Relaxed structures from a DFT study of SiCl4 adsorbed on amorphous HfO2 with 6.7 OH per nm²

They can include metastable forms and reference structures, such as a clean host or a free molecule. Learned potentials proposed many of the starting structures, and made any amorphous part.

A slab (Cl4H14Hf28O63Si), relaxed in r2SCAN+rVV10 with the first 49 atoms held:
110
Lattice="11.0452 0 0 -0.3012 10.8186 0 0 0 34" pbc="T T F"
H 3.936 6.808 5
O 4.146 7.473 5.655
H 0.503 1.544 6.021
H 2.618 3.776 6.006
O 1.034 0.885 6.479
O 1.971 3.436 6.627
H 6.892 8.544 6.691
O 1.544 9.102 6.869
O 9.528 8.735 7.066
Hf 3.057 7.979 7.209
H 4.377 10.627 7.22
O 2.018 6.307 7.3
O 4.565 9.685 7.311
O 6.901 8.257 7.61
Hf -0.088 9.996 7.559
O 10.165 4.413 7.75
Hf 2.333 1.742 7.914
O 4.261 1.958 7.916
Hf 1.026 4.792 7.981
H 6.879 6.044 7.958
O 9.872 0.572 8.287
O 6.962 5.309 8.578
O 7.571 2.533 8.751
Hf 8.725 8.243 8.782
O 1.72 0.124 8.932
Hf 5.617 9.168 9.042
O 1.548 3.061 9.13
Hf 8.717 4.309 9.109
O 3.958 7.954 9.117
Hf 5.618 2.347 9.356
O 9.403 6.454 9.389
O 10.53 9.066 9.431
O 5.564 0.263 9.567
Hf 8.797 1.012 9.78
O 7.66 9.826 9.836
O 0.983 5.385 9.872
O 5.046 4.194 9.951
O 6.887 7.56 9.973
O 9.74 2.813 10.215
Hf 6.206 5.764 10.69
O 1.466 8.172 10.661
Hf 0.733 10.249 10.7
Hf -0.152 6.857 10.828
Hf 0.517 3.438 10.92
O 7.726 4.499 10.956
O 4.279 2.079 11.061
O 6.846 1.814 11.203
Hf 3.387 7.977 11.179
O 5.192 9.052 11.168
O 9.957 0.173 11.26
O 0.982 1.479 11.336
O 4.177 6.12 11.328
Hf 5.166 0.306 11.644
O 10.289 5.039 11.579
O 2.8 10.184 11.557
Hf 4.017 3.999 11.758
O 9.397 8.12 11.807
Hf 7.376 8.676 11.772
O 2.079 3.882 12.16
O 6.786 6.842 12.487
O 6.693 10.445 12.519
Hf 7.486 3.123 12.597
O 5.779 4.248 12.562
O 0.45 9.916 12.729
O 0.409 6.868 12.89
Hf 10.777 1.062 12.981
O -0.085 3.151 13.205
O 8.848 1.723 13.286
O 3.028 8.131 13.252
O 4.431 0.195 13.536
Hf 10.237 5.151 13.561
O 8.286 4.707 13.779
H 5.79 4.85 13.807
Hf 10.155 8.613 13.757
Hf 2.256 10.108 13.76
O 7.879 8.728 13.924
O 6.518 1.879 14.026
O 3.211 5.248 13.963
O 1.558 1.239 14.065
Hf 1.845 3.32 14.149
Hf 7.896 0.146 14.178
O 3.888 2.912 14.235
Hf 7.456 6.627 14.42
Hf 1.911 6.829 14.364
O 9.602 10.517 14.376
O 9.491 6.841 14.536
O 5.866 5.283 14.745
O 0.762 5.044 14.795
O 0.986 8.633 14.847
Hf 4.91 1.404 15.092
Hf 4.173 4.767 15.691
H 5.748 8.482 15.704
O 3.133 10.728 15.687
O 6.577 0.104 15.806
O 6.08 7.588 15.857
O 2.419 3.601 16.211
O 2.94 6.467 16.158
O 5.12 2.976 16.545
H 2.694 10.574 16.529
H 6.442 10.377 16.602
H 1.746 4.113 16.675
Cl 7.992 5.913 16.939
H 3.211 7.088 16.861
H 5.948 3.116 17.016
O 5.18 5.758 17.364
Si 6.199 7.23 17.599
Cl 7.566 8.963 17.826
Cl 4.423 8.491 17.981
H 5.193 5.316 18.225
Cl 6.465 6.646 19.645

A slab (Cl4H14Hf28O63Si), relaxed in r2SCAN+rVV10 with the first 49 atoms held:
110
Lattice="11.0452 0 0 -0.3012 10.8186 0 0 0 34" pbc="T T F"
H 3.936 6.808 5
O 4.146 7.473 5.655
H 0.503 1.544 6.021
H 2.618 3.776 6.006
O 1.034 0.885 6.479
O 1.971 3.436 6.627
H 6.892 8.544 6.691
O 1.544 9.102 6.869
O 9.528 8.735 7.066
Hf 3.057 7.979 7.209
H 4.377 10.627 7.22
O 2.018 6.307 7.3
O 4.565 9.685 7.311
O 6.901 8.257 7.61
Hf -0.088 9.996 7.559
O 10.165 4.413 7.75
Hf 2.333 1.742 7.914
O 4.261 1.958 7.916
Hf 1.026 4.792 7.981
H 6.879 6.044 7.958
O 9.872 0.572 8.287
O 6.962 5.309 8.578
O 7.571 2.533 8.751
Hf 8.725 8.243 8.782
O 1.72 0.124 8.932
Hf 5.617 9.168 9.042
O 1.548 3.061 9.13
Hf 8.717 4.309 9.109
O 3.958 7.954 9.117
Hf 5.618 2.347 9.356
O 9.403 6.454 9.389
O 10.53 9.066 9.431
O 5.564 0.263 9.567
Hf 8.797 1.012 9.78
O 7.66 9.826 9.836
O 0.983 5.385 9.872
O 5.046 4.194 9.951
O 6.887 7.56 9.973
O 9.74 2.813 10.215
Hf 6.206 5.764 10.69
O 1.466 8.172 10.661
Hf 0.733 10.249 10.7
Hf -0.152 6.857 10.828
Hf 0.517 3.438 10.92
O 7.726 4.499 10.956
O 4.279 2.079 11.061
O 6.846 1.814 11.203
Hf 3.387 7.977 11.179
O 5.192 9.052 11.168
O 9.934 0.169 11.248
O 0.991 1.477 11.326
O 4.158 6.129 11.383
O 2.791 10.199 11.515
Hf 5.172 0.303 11.63
O 10.314 5.098 11.675
Hf 4.032 3.928 11.779
O 9.448 8.079 11.831
Hf 7.4 8.714 11.761
O 2.083 4.008 12.177
O 6.756 6.913 12.467
O 6.672 10.468 12.527
Hf 7.449 3.159 12.594
O 5.802 4.368 12.555
O 0.409 9.915 12.688
Hf 10.721 1.051 12.948
O -0.04 3.157 13.079
O 0.476 6.814 13.189
O 8.829 1.767 13.25
O 3.022 8.228 13.274
O 4.378 0.343 13.474
Hf 10.239 5.141 13.677
Hf 2.248 10.18 13.683
O 3.887 3.058 13.808
O 8.309 4.755 13.761
Hf 10.158 8.622 13.795
O 7.925 8.772 13.847
H 5.803 4.886 13.947
O 1.516 1.19 14.043
O 6.5 1.966 14.046
Hf 1.823 3.197 14.098
Hf 7.841 0.223 14.182
O 9.566 10.547 14.348
Hf 7.422 6.731 14.374
O 9.448 6.846 14.644
O 2.376 5.116 14.687
Hf 1.997 7.154 14.677
O 5.848 5.376 14.842
O 0.966 8.904 14.857
Hf 4.757 1.563 15.041
O -0.029 4.043 15.384
H 4.661 7.449 15.549
O 3.15 10.73 15.637
O 6.369 0.097 15.674
O 3.836 6.944 15.653
Hf 4.089 4.791 15.807
O 6.578 7.742 15.921
O 2.93 2.814 15.988
H 5.88 10.045 16.054
H 6.353 3.349 16.244
O 5.415 3.135 16.305
H 2.561 10.675 16.395
Cl 9.284 1.905 16.643
Si 10.299 3.702 16.77
H 6.357 7.321 16.758
H 2.536 2.707 16.863
Cl 0.995 6.756 16.93
Cl 8.872 5.053 17.306
O 3.849 5.06 17.706
H 3.227 5.741 17.994
Cl 0.578 3.444 18.287

A slab (Cl4H14Hf28O63Si), relaxed in r2SCAN+rVV10 with the first 49 atoms held:
110
Lattice="11.0452 0 0 -0.3012 10.8186 0 0 0 34" pbc="T T F"
H 3.936 6.808 5
O 4.146 7.473 5.655
H 0.503 1.544 6.021
H 2.618 3.776 6.006
O 1.034 0.885 6.479
O 1.971 3.436 6.627
H 6.892 8.544 6.691
O 1.544 9.102 6.869
O 9.528 8.735 7.066
Hf 3.057 7.979 7.209
H 4.377 10.627 7.22
O 2.018 6.307 7.3
O 4.565 9.685 7.311
O 6.901 8.257 7.61
Hf -0.088 9.996 7.559
O 10.165 4.413 7.75
Hf 2.333 1.742 7.914
O 4.261 1.958 7.916
Hf 1.026 4.792 7.981
H 6.879 6.044 7.958
O 9.872 0.572 8.287
O 6.962 5.309 8.578
O 7.571 2.533 8.751
Hf 8.725 8.243 8.782
O 1.72 0.124 8.932
Hf 5.617 9.168 9.042
O 1.548 3.061 9.13
Hf 8.717 4.309 9.109
O 3.958 7.954 9.117
Hf 5.618 2.347 9.356
O 9.403 6.454 9.389
O 10.53 9.066 9.431
O 5.564 0.263 9.567
Hf 8.797 1.012 9.78
O 7.66 9.826 9.836
O 0.983 5.385 9.872
O 5.046 4.194 9.951
O 6.887 7.56 9.973
O 9.74 2.813 10.215
Hf 6.206 5.764 10.69
O 1.466 8.172 10.661
Hf 0.733 10.249 10.7
Hf -0.152 6.857 10.828
Hf 0.517 3.438 10.92
O 7.726 4.499 10.956
O 4.279 2.079 11.061
O 6.846 1.814 11.203
Hf 3.387 7.977 11.179
O 5.192 9.052 11.168
O 9.973 0.156 11.231
O 0.984 1.479 11.338
O 4.167 6.114 11.322
O 10.292 5.039 11.588
O 2.781 10.161 11.553
Hf 5.226 0.311 11.658
Hf 4.018 3.997 11.759
O 9.404 8.095 11.833
Hf 7.375 8.704 11.791
O 2.079 3.866 12.167
O 6.766 6.867 12.459
Hf 7.46 3.124 12.6
O 5.764 4.302 12.603
O 6.704 10.44 12.597
O 0.438 9.885 12.725
O 0.427 6.836 12.907
Hf 10.749 1.052 12.958
O 8.829 1.731 13.199
O 10.952 3.143 13.199
O 3.023 8.102 13.255
O 4.388 0.154 13.504
Hf 10.26 5.123 13.572
Hf 2.234 10.073 13.731
O 8.284 4.728 13.78
H 5.742 5.044 13.799
Hf 10.151 8.594 13.772
O 7.918 8.668 13.948
O 6.454 1.869 13.971
O 3.216 5.223 13.958
O 1.528 1.223 14.06
Hf 1.82 3.278 14.138
O 3.873 2.898 14.227
Hf 7.927 0.242 14.306
O 9.608 10.504 14.311
Hf 7.527 6.627 14.353
Hf 1.917 6.808 14.369
O 9.546 6.795 14.615
O 0.782 5.009 14.815
O 5.825 5.473 14.754
O 0.996 8.599 14.864
Hf 4.873 1.32 15.048
Hf 4.189 4.634 15.618
O 5.995 10.614 15.638
O 3.01 10.759 15.69
O 2.439 3.531 16.225
O 3.036 6.387 16.161
H 2.636 0.079 16.361
Cl 8.489 1.685 16.378
O 7.294 6.928 16.435
O 5.253 2.902 16.466
H 6.213 2.922 16.625
H 6.28 10.519 16.552
H 1.762 4.032 16.694
H 3.155 6.872 16.98
H 5.999 6.111 17.097
Cl 9.34 9.035 17.159
O 5.244 5.536 17.419
Si 8.371 7.288 17.552
Cl 9.743 5.802 17.805
H 5.629 4.916 18.048
Cl 7.395 7.514 19.338

A slab (Cl4H14Hf28O63Si), relaxed in r2SCAN+rVV10 with the first 49 atoms held:
110
Lattice="11.0452 0 0 -0.3012 10.8186 0 0 0 34" pbc="T T F"
H 3.936 6.808 5
O 4.146 7.473 5.655
H 0.503 1.544 6.021
H 2.618 3.776 6.006
O 1.034 0.885 6.479
O 1.971 3.436 6.627
H 6.892 8.544 6.691
O 1.544 9.102 6.869
O 9.528 8.735 7.066
Hf 3.057 7.979 7.209
H 4.377 10.627 7.22
O 2.018 6.307 7.3
O 4.565 9.685 7.311
O 6.901 8.257 7.61
Hf -0.088 9.996 7.559
O 10.165 4.413 7.75
Hf 2.333 1.742 7.914
O 4.261 1.958 7.916
Hf 1.026 4.792 7.981
H 6.879 6.044 7.958
O 9.872 0.572 8.287
O 6.962 5.309 8.578
O 7.571 2.533 8.751
Hf 8.725 8.243 8.782
O 1.72 0.124 8.932
Hf 5.617 9.168 9.042
O 1.548 3.061 9.13
Hf 8.717 4.309 9.109
O 3.958 7.954 9.117
Hf 5.618 2.347 9.356
O 9.403 6.454 9.389
O 10.53 9.066 9.431
O 5.564 0.263 9.567
Hf 8.797 1.012 9.78
O 7.66 9.826 9.836
O 0.983 5.385 9.872
O 5.046 4.194 9.951
O 6.887 7.56 9.973
O 9.74 2.813 10.215
Hf 6.206 5.764 10.69
O 1.466 8.172 10.661
Hf 0.733 10.249 10.7
Hf -0.152 6.857 10.828
Hf 0.517 3.438 10.92
O 7.726 4.499 10.956
O 4.279 2.079 11.061
O 6.846 1.814 11.203
Hf 3.387 7.977 11.179
O 5.192 9.052 11.168
O 9.963 0.185 11.262
O 0.999 1.497 11.361
O 4.179 6.142 11.36
O 10.287 5.047 11.606
O 2.784 10.191 11.573
Hf 5.141 0.309 11.655
Hf 7.383 8.707 11.748
Hf 4.037 3.943 11.802
O 9.404 8.112 11.823
O 2.059 4.106 12.16
O 6.792 6.874 12.431
O 6.698 10.469 12.499
Hf 7.421 3.165 12.595
O 5.786 4.383 12.615
O 0.432 9.909 12.735
O 0.411 6.857 12.933
Hf 10.752 1.065 12.998
O -0.047 3.151 13.196
O 8.825 1.776 13.318
O 3.004 8.095 13.252
O 4.456 0.109 13.562
O 3.829 2.749 13.575
Hf 10.291 5.148 13.595
O 8.298 4.739 13.824
Hf 10.152 8.618 13.768
Hf 2.251 10.1 13.766
O 7.863 8.71 13.905
O 6.462 1.935 14
O 1.525 1.203 14.081
Hf 1.907 3.313 14.075
H 5.535 5.245 14.075
Hf 7.812 0.214 14.168
Hf 7.503 6.629 14.287
O 3.242 5.155 14.385
Hf 1.941 6.828 14.41
O 9.541 10.521 14.372
O 9.52 6.839 14.629
O 0.806 4.989 14.841
O 5.754 5.705 14.934
O 0.971 8.625 14.871
Hf 4.7 1.596 14.965
O 6.414 0.186 15.741
O 3.088 10.793 15.701
O 2.999 2.925 15.916
H 6.361 3.438 16.112
O 5.418 3.259 16.198
Hf 4.127 4.972 16.179
O 3.039 6.871 16.192
H 5.869 10.216 16.237
H 2.742 0.098 16.402
O 7.227 7.252 16.355
H 2.602 2.841 16.797
H 6.501 6.764 16.879
H 2.916 7.376 17.002
H 7.907 7.542 16.97
O 5.391 6 17.588
Cl 2.734 4.561 18.216
Si 5.316 6.494 19.103
Cl 3.741 7.766 19.412
Cl 7 7.631 19.48
Cl 5.324 5.032 20.496
